Relaxed structures from a DFT study of interstitial C near the interface of SiO2 on 4H-SiC(1-100)

They can include metastable forms and reference structures, such as a clean host or a free molecule. Learned potentials proposed many of the starting structures, and made any amorphous part.

A periodic cell (C81H4O69Si112, charge -4), relaxed in HSE06:
266
Lattice="12.3112 0 0 0 10.0772 0 -0.1149 0.7693 25.09" pbc="T T T"
Si 4.46 5.29 0.221
Si 7.543 5.259 0.192
C 1.387 7.176 0.226
C 4.511 7.184 0.227
H 2.958 10.01 0.183
Si 10.632 5.154 0.329
Si 1.391 5.288 0.306
C 10.567 7.045 0.295
C 7.559 7.035 0.407
Si 6.009 2.693 1.141
Si 2.942 2.786 1.127
C 9.067 4.543 1.138
C 5.989 4.564 1.056
Si 6.089 7.727 1.136
Si 2.959 7.754 1.142
Si 12.137 7.75 1.124
Si 9.089 2.705 1.224
Si 12.194 2.652 1.155
C 12.202 4.544 1.16
C 2.938 4.675 1.194
Si 9.022 7.717 1.159
C 2.947 9.625 1.21
C 6.072 9.638 1.207
C 9.096 9.64 1.201
C 12.133 9.632 1.19
Si 1.398 0.188 2.036
Si 4.503 0.194 2.035
C 1.432 2.087 2.022
C 4.457 2.096 2.01
Si 7.572 0.184 2.103
Si 10.617 0.176 2.096
C 7.541 2.085 2.074
C 10.649 2.077 2.072
Si 6.014 5.23 2.873
Si 9.079 5.23 2.904
Si 12.177 5.202 2.935
C 2.939 7.137 2.934
C 5.998 7.121 2.949
C 12.166 7.102 2.909
Si 2.944 5.251 2.955
C 9.111 7.119 2.968
Si 1.413 2.707 3.808
Si 4.471 2.71 3.796
Si 7.551 2.712 3.824
Si 10.642 2.706 3.827
C 1.406 4.596 3.838
C 4.484 4.598 3.809
C 7.546 4.598 3.804
C 10.628 4.592 3.814
Si 1.395 7.744 3.809
Si 7.556 7.728 3.824
Si 10.635 7.73 3.831
Si 4.483 7.75 3.823
C 1.395 9.635 3.813
C 4.489 9.641 3.817
C 7.567 9.624 3.859
C 10.635 9.622 3.852
Si 2.946 0.183 4.692
Si 6.022 0.185 4.713
Si 9.101 0.18 4.732
Si 12.174 0.184 4.71
C 2.942 2.08 4.693
C 6.01 2.082 4.692
C 9.097 2.08 4.706
C 12.184 2.081 4.699
Si 1.402 5.224 5.612
Si 4.484 5.227 5.585
Si 7.556 5.23 5.584
Si 10.637 5.225 5.59
C 1.403 7.119 5.598
C 4.481 7.121 5.601
C 7.563 7.119 5.608
C 10.647 7.115 5.609
Si 2.939 2.7 6.467
Si 6.015 2.704 6.461
Si 9.103 2.705 6.475
Si 12.179 2.7 6.475
C 2.949 4.592 6.49
C 6.017 4.594 6.467
C 9.102 4.596 6.476
C 12.168 4.59 6.489
Si 2.95 7.741 6.49
Si 6.025 7.746 6.487
Si 9.107 7.744 6.494
Si 12.176 7.742 6.498
C 2.949 9.629 6.457
C 6.025 9.634 6.484
C 9.109 9.632 6.497
C 12.173 9.63 6.469
C 1.402 2.071 7.347
C 4.48 2.081 7.331
C 7.558 2.079 7.343
Si 1.406 10.246 7.342
C 10.639 2.086 7.356
Si 4.477 10.257 7.366
Si 7.568 10.26 7.373
Si 10.653 10.261 7.39
Si 6.018 5.23 8.239
Si 2.957 5.219 8.28
Si 9.111 5.233 8.257
Si 12.163 5.22 8.273
C 2.968 7.104 8.266
C 6.037 7.122 8.259
C 9.115 7.124 8.27
C 12.173 7.105 8.271
Si 1.396 2.69 9.13
Si 4.472 2.701 9.1
Si 7.558 2.703 9.113
Si 10.645 2.705 9.139
C 1.393 4.583 9.136
C 7.557 4.595 9.088
Si 1.417 7.726 9.127
C 1.408 9.576 9.056
C 4.468 9.629 9.123
C 7.58 9.638 9.146
C 4.51 4.597 9.171
C 10.628 4.602 9.193
Si 4.508 7.753 9.162
Si 7.576 7.755 9.152
Si 10.65 7.766 9.176
C 10.683 9.644 9.15
C 6.005 2.068 9.95
C 2.953 2.064 9.952
C 9.097 2.077 9.984
C 12.165 2.094 10.008
Si 2.849 10.25 10.037
Si 6.003 10.257 9.988
Si 9.152 10.268 10.022
Si 0.003 10.277 10.091
Si 7.559 5.236 10.835
Si 1.399 5.213 10.911
C 1.429 7.102 10.898
C 7.589 7.138 10.934
Si 4.537 5.216 10.992
Si 10.648 5.245 11.006
C 4.546 7.132 10.964
C 10.649 7.151 10.984
Si 2.889 2.637 11.728
Si 5.968 2.664 11.703
Si 9.129 2.67 11.754
Si 12.211 2.661 11.82
C 6.123 4.547 11.848
C 2.931 4.554 11.754
C 9.04 4.559 11.758
Si 2.959 7.747 11.789
Si 6.08 7.816 11.846
Si 9.113 7.826 11.84
Si 12.236 7.78 11.796
C 0.001 9.631 11.848
C 2.825 9.618 11.792
C 6.002 9.682 11.759
C 9.17 9.695 11.814
C 1.407 10.401 11.77
C 12.192 4.592 11.911
C 1.408 1.71 12.425
C 4.445 2.099 12.649
C 7.524 2.117 12.588
Si 7.564 10.33 12.628
C 10.646 2.068 12.661
Si 4.401 10.276 12.68
Si 10.775 10.28 12.787
O 8.627 4.945 13.114
O 3.113 6.939 13.233
O 12.216 7.057 13.276
Si 2.929 5.331 13.433
Si 7.094 4.44 13.503
O 6.36 7.513 13.476
O 8.939 7.565 13.469
Si 0.039 5.466 13.591
H 10.643 2.481 13.677
O 7.277 2.828 13.833
H 4.602 9.788 14.054
O 1.51 5.143 14.172
O 7.564 9.742 14.151
Si 1.29 1.434 14.345
Si 4.016 2.857 14.287
O 4.063 4.518 14.252
Si 7.656 8.123 14.314
O 10.77 9.788 14.364
O 2.172 10.01 14.491
O 2.522 2.515 14.73
O 11.381 5.139 14.846
O 6.595 5.07 14.87
O 4.93 2.406 15.535
Si 2.01 9.135 15.823
O 3.008 7.827 15.907
O 7.779 7.874 15.905
O 0.444 8.678 15.934
Si 11.323 9.452 15.859
Si 11.507 4.696 16.395
Si 6.333 5.258 16.45
O 11.12 3.13 16.452
O 5.366 6.557 16.548
O 10.178 8.532 16.549
O 11.42 0.597 16.913
Si 4.546 2.964 17.006
O 0.685 4.887 17.045
O 7.822 5.268 17.016
Si 4.254 7.65 16.951
O 3.192 3.844 17.084
O 4.88 9.161 17.14
O 2.457 10.075 17.091
Si 8.709 8.351 17.189
O 5.702 4.038 17.316
O 10.45 5.486 17.308
Si 11.83 2.041 17.408
O 1.094 2.38 17.591
Si 1.736 3.857 17.748
O 8.087 9.681 17.905
Si 3.865 10.224 17.884
O 4.44 1.661 17.956
Si 9.011 5.556 18.037
O 8.8 7.156 18.322
O 3.645 7.247 18.392
O 11.257 2.281 18.901
O 8.945 4.418 19.197
O 1.986 4.229 19.305
O 3.638 9.716 19.395
Si 8.293 10.207 19.467
O 9.894 9.857 19.595
O 8.114 1.795 19.694
Si 3.853 8.129 19.759
O 0.04 8.429 19.995
Si 8.687 3.232 20.317
O 5.317 7.924 20.285
O 7.295 9.379 20.408
Si 11.455 2.252 20.497
Si 11.128 9.401 20.533
O 2.58 7.693 20.665
Si 1.373 4.424 20.782
O 0.698 5.9 20.824
Si 1.009 7.494 20.94
O 11.803 0.744 20.983
O 0.292 3.254 21.021
O 10.059 2.808 21.073
O 6.97 6.463 21.259
Si 6.628 8.107 21.399
O 7.853 4.011 21.485
O 10.458 8.514 21.649
O 2.528 4.213 21.928
Si 7.863 5.503 22.192
O 9.356 6.195 22.279
O 0.713 7.935 22.467
O 7.967 8.373 22.493
O 5.511 8.278 22.643
Si 9.437 7.8 22.651
O 2.925 9.012 23.209
Si 2.719 4.537 23.5
Si 1.383 8.801 23.641
O 7.374 5.394 23.748
Si 4.481 8.889 23.666
O 0.68 10.289 23.699
O 4.045 5.447 23.795
O 4.91 10.479 23.77
O 7.569 0.861 23.898
O 10.403 0.858 23.89
O 1.4 5.412 23.895
H 10.613 5.458 24.03
O 10.292 8.157 24.006
Si 11.887 1.026 24.567
Si 6.104 1.08 24.601
Si 8.985 1.177 24.63
O 2.796 3.278 24.564
O 12.127 2.645 24.769
O 5.883 2.693 24.772
O 9.001 2.802 24.829

A periodic cell (C161H8O138Si224, charge +2), relaxed in HSE06:
531
Lattice="12.3112 10.0772 0 -12.3112 10.0772 0 -0.1149 0.7693 25.09" pbc="T T T"
Si -4.686 5.166 0.194
Si 4.531 5.279 0.185
C -4.545 7.071 0.204
C 7.773 7.07 0.208
C -7.704 7.193 0.167
C 4.612 7.192 0.167
H -9.279 10.026 0.188
H 3.043 10.025 0.18
Si -4.678 15.242 0.204
Si 4.53 15.358 0.185
Si 1.481 5.29 0.323
C 1.494 7.181 0.251
Si 1.482 15.366 0.324
C 1.49 17.255 0.253
Si -1.564 5.141 0.367
C -1.568 7.034 0.38
Si -1.559 15.221 0.374
C -1.563 17.113 0.391
Si 3.026 2.783 1.131
C -3.161 4.539 1.143
Si -9.255 7.76 1.139
Si -6.145 7.771 1.06
Si 3.061 7.76 1.136
Si 6.172 7.77 1.059
Si -6.217 12.768 1.146
Si 6.099 12.769 1.15
Si 3.031 12.862 1.126
C -3.156 14.617 1.149
C -6.234 14.654 1.062
C 6.077 14.654 1.063
Si -0.017 2.644 1.17
Si -3.127 2.694 1.243
C -0.01 4.531 1.185
C 3.036 4.676 1.194
Si -3.098 7.754 1.206
Si -0.03 7.757 1.19
Si 9.216 7.756 1.214
C -9.27 9.628 1.211
C -0.077 9.635 1.203
C 3.047 9.628 1.204
C -6.145 9.654 1.171
C -3.122 9.651 1.191
C 6.172 9.653 1.173
C 9.192 9.651 1.201
Si -0.015 12.724 1.165
Si -3.127 12.772 1.237
C -0.006 14.61 1.19
C 3.037 14.754 1.194
Si -0.027 17.834 1.202
C -0.077 19.711 1.213
C 1.528 2.084 2.041
Si -7.72 10.279 2.029
Si 1.501 10.27 2.039
Si 4.597 10.279 2.024
C -7.762 12.177 2.012
C 1.532 12.162 2.033
C 4.553 12.178 2.011
C -1.569 2.077 2.086
Si -10.813 10.269 2.053
Si -4.65 10.266 2.095
Si -1.591 10.261 2.096
Si 7.665 10.266 2.103
Si 10.722 10.261 2.11
C -4.681 12.161 2.074
C -1.567 12.155 2.078
C 7.632 12.162 2.084
Si -6.202 5.217 2.879
Si -3.136 5.209 2.922
Si 6.108 5.216 2.878
C -6.166 7.115 2.86
C -0.029 7.098 2.949
C 3.053 7.136 2.925
C 6.15 7.115 2.86
Si -3.134 15.288 2.925
C 3.051 17.214 2.929
Si -0.032 5.197 2.953
Si 3.042 5.249 2.953
C -3.11 7.105 2.956
Si -0.028 15.277 2.956
Si 3.044 15.328 2.953
C -3.106 17.183 2.964
C -0.026 17.176 2.961
Si -1.574 2.701 3.841
Si 1.508 2.704 3.82
C -4.672 4.592 3.812
C -1.589 4.588 3.822
C 1.507 4.593 3.847
C 4.582 4.599 3.809
Si -4.654 7.733 3.814
Si -1.57 7.728 3.833
Si 1.51 7.744 3.819
Si 7.66 7.734 3.818
Si -7.71 7.752 3.785
Si 4.604 7.75 3.779
C -10.816 9.633 3.834
C -7.721 9.639 3.812
C 1.498 9.633 3.818
C 4.596 9.639 3.805
Si -7.747 12.785 3.799
Si -4.668 12.783 3.826
Si -1.574 12.781 3.831
Si 1.513 12.784 3.81
Si 4.57 12.788 3.797
Si 7.648 12.782 3.838
C -4.673 14.671 3.808
C -1.586 14.667 3.823
C 1.511 14.672 3.848
C 4.584 14.677 3.812
Si -1.567 17.808 3.845
Si 1.511 17.824 3.832
C -4.651 9.621 3.852
C -1.583 9.618 3.851
C 7.664 9.622 3.861
C 10.731 9.619 3.868
Si -0.036 0.183 4.728
C -0.035 2.079 4.717
Si -9.268 10.26 4.702
Si -6.194 10.263 4.708
Si -3.117 10.257 4.723
Si -0.038 10.261 4.7
Si 3.048 10.261 4.68
Si 6.119 10.264 4.71
Si 9.198 10.258 4.742
C -9.272 12.155 4.704
C -6.206 12.156 4.692
C -3.12 12.154 4.707
C -0.031 12.157 4.703
C 3.042 12.156 4.697
C 6.105 12.157 4.701
C 9.195 12.155 4.728
Si -4.661 5.224 5.588
Si -1.585 5.22 5.595
Si 1.496 5.221 5.613
Si 4.579 5.224 5.579
C -7.72 7.123 5.578
C -4.655 7.115 5.595
C -1.578 7.111 5.607
C 1.503 7.118 5.604
C 4.593 7.121 5.57
C 7.657 7.118 5.6
Si -4.665 15.304 5.584
Si -1.585 15.303 5.594
Si 1.5 15.306 5.614
Si 4.584 15.306 5.582
C -1.576 17.192 5.62
C 1.504 17.198 5.618
Si -0.045 2.701 6.484
C -3.117 4.592 6.488
C -0.054 4.592 6.498
C 3.042 4.593 6.494
Si -6.188 7.744 6.474
Si -3.116 7.737 6.483
Si -0.043 7.736 6.482
Si 3.053 7.736 6.463
Si 6.121 7.743 6.473
C -9.273 9.629 6.485
C -6.19 9.63 6.484
C -3.113 9.626 6.496
C -0.044 9.627 6.473
C 3.043 9.628 6.459
C 6.118 9.632 6.49
C 9.2 9.632 6.517
Si -9.28 12.778 6.469
Si -6.202 12.78 6.453
Si -3.123 12.784 6.468
Si -0.044 12.787 6.465
Si 3.037 12.787 6.457
Si 6.114 12.782 6.463
Si 9.2 12.78 6.496
C -6.203 14.669 6.466
C -3.119 14.673 6.479
C -0.051 14.673 6.495
C 3.047 14.674 6.496
C 6.11 14.668 6.473
Si -3.116 17.821 6.495
Si -0.042 17.82 6.503
Si 3.052 17.82 6.482
C -0.042 19.706 6.506
Si 1.498 10.262 7.311
Si 4.572 10.263 7.338
C -7.735 12.154 7.329
C -4.66 12.156 7.344
C 1.494 12.156 7.345
C 4.57 12.156 7.337
C -1.571 2.086 7.405
C 1.486 2.074 7.36
Si -10.815 10.258 7.376
Si -7.732 10.258 7.355
Si -4.652 10.263 7.363
Si -1.576 10.266 7.354
Si 7.657 10.264 7.376
Si 10.74 10.264 7.402
C -1.581 12.162 7.359
C 7.65 12.156 7.362
Si -6.207 15.302 8.228
Si 6.114 15.303 8.235
Si -3.114 5.223 8.262
Si -0.064 5.216 8.273
Si 3.04 5.215 8.272
C -6.179 7.115 8.252
C -3.114 7.116 8.266
C -0.054 7.113 8.269
C 3.051 7.114 8.254
C 6.123 7.12 8.251
Si -3.124 15.311 8.251
Si -0.065 15.307 8.268
Si 3.046 15.306 8.273
C -3.119 17.202 8.277
C -0.053 17.195 8.291
C 3.053 17.194 8.274
Si 1.473 2.687 9.124
C -4.668 4.594 9.105
C 1.474 4.578 9.142
Si -7.7 7.728 9.149
Si -4.646 7.746 9.149
Si 1.5 7.727 9.106
Si 4.597 7.726 9.138
C -7.724 9.611 9.127
C -4.637 9.631 9.14
C -1.573 9.624 9.146
C 1.488 9.626 9.083
C 4.566 9.616 9.126
Si -7.734 12.782 9.076
Si -4.671 12.786 9.103
Si -1.604 12.8 9.121
Si 1.478 12.793 9.097
Si 4.579 12.794 9.08
Si 7.654 12.786 9.122
C -4.671 14.674 9.089
C 1.478 14.667 9.139
Si 1.501 17.818 9.147
Si -1.569 2.71 9.189
C -1.596 4.605 9.218
C 4.592 4.6 9.169
Si -1.592 7.733 9.163
Si 7.654 7.75 9.154
C -10.822 9.626 9.161
C 7.653 9.636 9.157
C 10.74 9.634 9.187
C -1.602 14.683 9.195
C 4.594 14.673 9.174
Si -1.595 17.822 9.189
Si -0.034 10.29 9.935
Si 3.016 10.264 9.91
C -9.271 12.122 9.913
C -6.215 12.145 9.95
C 3.033 12.138 9.949
Si -9.261 10.225 10.008
Si -6.191 10.262 9.987
Si -3.103 10.275 10.022
Si 6.099 10.268 9.991
Si 9.198 10.274 10.049
C 6.085 12.148 9.961
C -3.131 12.155 9.994
C -0.061 12.169 10.005
C 9.182 12.158 10.025
C -0.026 2.094 10.118
Si -0.035 20.341 10.092
Si -4.669 5.236 10.848
Si -4.683 15.313 10.83
Si 1.465 5.21 10.902
C -7.658 7.101 10.95
C -4.631 7.135 10.939
C 1.501 7.099 10.878
C 4.614 7.145 10.942
C 7.647 7.138 10.942
Si 1.469 15.298 10.9
C 1.507 17.186 10.921
Si 4.622 5.226 10.976
Si -1.602 5.256 11.021
C -1.593 7.165 10.984
Si -1.612 15.318 11.001
Si 4.639 15.283 10.982
C -1.613 17.212 11.005
Si -9.287 12.772 11.61
C 3.015 4.59 11.738
Si -6.26 12.757 11.696
Si 3.033 12.75 11.681
Si 6.079 12.763 11.697
C -3.203 4.57 11.796
Si 0.002 7.735 11.763
Si 3.026 7.686 11.756
Si -6.133 7.802 11.843
Si 6.137 7.804 11.842
C -9.242 9.567 11.791
C 0.151 9.639 11.817
C 2.809 9.627 11.791
C -6.164 9.676 11.757
C -3.046 9.695 11.816
C 6.046 9.685 11.768
C 9.184 9.69 11.837
Si -3.133 12.763 11.758
Si -0.095 12.769 11.786
Si 9.205 12.762 11.793
C -6.121 14.633 11.84
C -3.207 14.638 11.768
C 2.998 14.621 11.758
Si -0.035 17.821 11.811
Si 3.088 17.775 11.768
Si -0.022 2.748 11.935
C -0.06 4.653 11.937
Si -3.131 7.818 11.863
C 6.198 14.626 11.864
C -0.043 14.658 11.907
Si -3.163 17.89 11.876
C -0.03 19.688 11.893
C 1.471 10.243 12.005
C 1.468 11.728 12.36
Si -7.72 10.282 12.646
Si 4.49 10.302 12.626
C -7.803 12.173 12.583
C -4.719 12.204 12.614
C 7.593 12.198 12.626
C -1.588 2.079 12.719
C 1.61 2.051 12.664
Si -10.747 10.22 12.697
Si -4.648 10.341 12.651
Si 7.608 10.334 12.667
C -1.592 12.15 12.675
C 4.517 12.19 12.669
Si -1.502 10.293 12.751
Si 10.744 10.28 12.796
O -3.624 15.022 13.118
O -3.626 4.95 13.153
O 3.203 6.951 13.22
O 3.205 16.996 13.223
O -0.036 7.133 13.282
O -0.032 17.114 13.295
Si 2.963 5.34 13.439
Si 2.978 15.408 13.436
O -5.897 7.51 13.474
O 6.356 7.526 13.47
O -3.315 7.583 13.496
Si -5.167 14.528 13.497
Si 7.152 14.529 13.537
O -3.368 17.648 13.506
Si 0.073 5.531 13.62
Si 0.085 15.524 13.605
H -1.658 2.463 13.746
H -1.617 12.581 13.684
O 2.128 2.526 13.941
O -4.994 12.917 13.853
O 7.298 12.907 13.857
H 4.394 9.776 14.009
H -7.674 9.831 14.051
Si 1.819 11.399 14.069
Si -8.544 12.871 14.121
O 1.548 5.247 14.193
O -10.564 9.714 14.221
O -4.661 9.749 14.166
O 7.563 9.738 14.179
O 1.563 15.171 14.166
O 3.99 4.425 14.302
Si -4.622 8.124 14.332
Si 7.64 8.113 14.34
O -1.326 9.776 14.297
Si 4.173 12.969 14.313
O 4.086 14.586 14.291
O 10.816 9.801 14.359
O 1.718 9.943 14.606
O -0.92 5.179 14.839
O 2.599 12.531 14.78
O -5.711 15.215 14.814
O -0.901 15.152 14.821
O 6.573 15.116 14.89
O -8.064 12.202 15.482
O 4.926 12.446 15.608
Si 1.801 19.095 15.677
O 2.888 7.801 15.805
O 2.851 17.845 15.751
O -4.595 7.882 15.926
O 7.674 7.858 15.93
Si -1.057 9.423 15.874
Si -1.097 19.512 15.895
Si 1.8 8.979 15.972
O 0.27 18.628 15.972
O 0.272 8.476 16.069
Si -0.874 4.748 16.405
Si -0.873 14.794 16.405
Si -6.121 15.248 16.374
O -1.233 3.173 16.473
O 5.172 6.436 16.531
O -7.112 6.504 16.487
O -1.213 13.214 16.492
Si 6.232 15.331 16.46
O -2.327 8.811 16.605
O -0.61 10.772 16.619
O -2.325 18.79 16.63
O -9.981 10.125 16.745
O 11.548 10.759 16.731
Si -8.257 7.576 16.842
Si 4.1 7.564 16.9
Si -8.035 12.941 16.924
O -6.74 13.883 16.971
O 3.044 3.883 17.117
O 0.584 4.965 17.1
O -4.624 5.359 17.067
O -7.635 9.075 17.091
O 4.734 9.067 17.139
O 2.335 10.035 17.072
Si 4.481 13.023 17.081
O 3.121 13.901 17.107
O 0.603 15.011 17.081
O -4.724 15.32 17.119
O -1.983 5.55 17.24
Si 8.531 8.378 17.248
O -2.033 15.578 17.184
Si -3.768 8.418 17.252
O 5.632 14.103 17.352
Si -0.562 2.073 17.454
Si -0.504 12.126 17.45
O 0.99 2.453 17.692
Si -8.678 10.183 17.722
O 1.046 12.523 17.657
Si 1.613 3.941 17.839
Si 1.674 14.012 17.812
Si 3.757 10.163 17.884
O -8.07 11.672 17.927
Si -3.387 5.6 18.032
O -4.509 9.682 17.981
O 7.795 9.652 17.978
O 4.331 11.673 17.964
Si -3.434 15.623 18.001
O 3.312 17.216 18.215
O -3.573 7.209 18.345
O 3.309 7.192 18.259
O -3.628 17.223 18.324
O -1.224 2.136 18.914
O -1.159 12.112 18.903
O -3.437 4.41 19.145
O -3.414 14.455 19.136
O -9.086 9.628 19.185
O 1.861 4.338 19.379
O 3.464 9.632 19.375
O 1.904 14.409 19.355
Si -4.274 10.229 19.529
Si 8.03 10.219 19.518
Si -8.944 8.051 19.558
O 9.596 9.801 19.65
Si 3.428 8.022 19.652
O -2.702 9.813 19.651
O -4.397 11.886 19.8
O 7.899 11.884 19.78
O 4.881 7.646 20.217
O -7.471 7.806 20.156
Si -3.714 13.344 20.312
Si 8.566 13.355 20.307
O -0.59 8.181 20.353
O -0.591 18.262 20.353
Si -1.008 2.18 20.519
O 2.11 7.678 20.479
O -5.28 9.336 20.488
O 7.015 9.324 20.476
Si -0.965 12.226 20.512
O 2.106 17.728 20.452
Si -1.618 9.384 20.769
Si 1.264 14.429 20.844
Si -1.62 19.467 20.762
Si 1.239 4.351 20.87
O 0.217 3.108 20.999
O 0.444 5.763 21.035
O -2.336 12.894 21.029
O 0.263 13.164 20.955
O 0.445 15.826 21.005
O -2.385 2.827 21.059
Si 0.64 7.369 21.074
Si -6.187 8.091 21.087
Si 6.162 8.06 21.113
O -0.749 10.724 21.079
O 11.539 10.745 21.055
Si 0.64 17.438 21.057
O -5.367 6.697 21.256
O 7.02 6.698 21.292
O -4.461 14.266 21.45
O 7.791 14.274 21.432
O 2.462 14.238 21.946
O 2.451 4.151 21.955
O -2.612 8.969 21.961
O 9.708 8.966 21.963
Si -4.509 5.656 22.172
Si -4.449 15.72 22.198
O -3.068 6.427 22.365
O -3.012 16.491 22.401
O -6.818 8.361 22.542
O 0.636 7.902 22.584
O 5.515 8.365 22.554
O 0.645 17.958 22.574
Si -2.929 7.888 23.085
O -9.377 8.973 23.139
O 2.944 8.969 23.135
Si -2.9 17.967 23.096
Si 2.747 4.509 23.505
Si 2.75 14.591 23.5
Si -7.84 8.937 23.628
Si 4.481 8.937 23.632
O -4.996 5.471 23.721
Si 1.413 8.795 23.661
O -11.557 10.291 23.702
O 0.768 10.303 23.703
O -4.966 15.532 23.733
Si 1.403 18.863 23.657
O 4.094 5.42 23.77
O -7.351 10.5 23.758
O 4.963 10.502 23.762
O 4.095 15.502 23.768
O 1.46 5.419 23.918
O -4.301 8.238 23.924
O 8.032 8.231 23.93
O -1.822 10.946 23.91
O 10.487 10.945 23.916
O -4.668 10.979 23.877
O 7.646 10.973 23.881
O 1.46 15.493 23.918
H -1.629 5.494 24.047
O -1.658 8.112 24.068
H -1.616 15.57 24.057
O -1.634 18.205 24.081
Si -0.334 1.029 24.583
O 2.858 3.264 24.579
Si -0.332 11.112 24.577
Si -6.143 11.197 24.568
Si 6.174 11.197 24.571
Si -3.246 11.284 24.616
Si 9.066 11.282 24.624
O 2.865 13.344 24.573
O -0.096 2.646 24.786
O -0.094 12.728 24.78
O -6.356 12.804 24.76
O 5.964 12.804 24.764
O -3.233 12.903 24.829
O 9.075 12.901 24.835
